Relaxed structures from a DFT study of atomic N adsorbed on Ge(100)-(2×1), with one H on each dimer atom

They can include metastable forms and reference structures, such as a clean host or a free molecule. Learned potentials proposed many of the starting structures, and made any amorphous part.

A slab (Ge56H24N, net moment 1 μB), relaxed in r2SCAN+rVV10 with the first 32 atoms held:
81
Lattice="11.3135 0 0 0 11.3135 0 0 0 28" pbc="T T F"
H 3.677 0.849 5.007
H 9.331 0.846 5
H 4.808 1.98 5.007
H 10.467 1.982 5
H 0.846 3.674 5
H 6.505 3.677 5.007
H 1.982 4.811 5
H 7.637 4.808 5.007
H 3.674 6.503 5
H 9.334 6.505 5.007
H 4.811 7.639 5
H 10.465 7.637 5.007
H 0.849 9.334 5.007
H 6.503 9.331 5
H 1.98 10.465 5.007
H 7.639 10.467 5
Ge 2.828 0 5.937
Ge 8.485 0 5.937
Ge 0 2.828 5.937
Ge 5.657 2.828 5.937
Ge 2.828 5.657 5.937
Ge 8.485 5.657 5.937
Ge 0 8.485 5.937
Ge 5.657 8.485 5.937
Ge 1.414 1.414 7.352
Ge 7.071 1.414 7.352
Ge 4.243 4.243 7.352
Ge 9.899 4.243 7.352
Ge 1.414 7.071 7.352
Ge 7.071 7.071 7.352
Ge 4.243 9.899 7.352
Ge 9.899 9.899 7.352
Ge 0.011 5.638 8.741
Ge 11.288 0.025 8.756
Ge 2.814 2.845 8.756
Ge 8.5 2.812 8.764
Ge 5.639 5.675 8.761
Ge 2.863 8.45 8.755
Ge 8.46 8.507 8.759
Ge 5.672 11.308 8.773
Ge 4.264 1.457 10.126
Ge 7.079 4.259 10.106
Ge 9.906 7.076 10.079
Ge 1.429 9.899 10.055
Ge 1.383 4.226 10.211
Ge 9.885 1.411 10.253
Ge 4.242 7.045 10.264
Ge 7.064 9.893 10.255
Ge 0.011 8.501 11.421
Ge 2.844 11.299 11.423
Ge 5.669 2.897 11.526
Ge 8.518 5.65 11.462
Ge 8.469 0.003 11.717
Ge 0.003 2.814 11.7
Ge 2.766 5.63 11.667
Ge 5.665 8.462 11.722
Ge 1.468 1.269 12.965
Ge 6.975 1.495 13.037
Ge 4.116 4.085 13.038
Ge 9.851 4.31 13.016
Ge 7.256 7.052 13.009
Ge 1.328 7.154 12.971
Ge 10.011 9.844 12.973
Ge 4.166 9.967 12.989
Ge 9.098 8.011 14.243
Ge 2.301 9.002 14.243
Ge 0.534 10.761 14.25
Ge 5.103 0.504 14.275
Ge 3.272 2.185 14.273
Ge 8.036 3.299 14.31
Ge 10.807 6.197 14.259
N 4.831 5.098 14.431
H 4.371 6.006 14.47
Ge 6.642 5.345 14.677
H 5.482 0.113 15.713
H 2.89 2.606 15.698
H 8.546 2.827 15.684
H 11.207 5.832 15.698
H 8.691 8.383 15.677
H 2.681 8.606 15.681
H 0.158 11.157 15.687
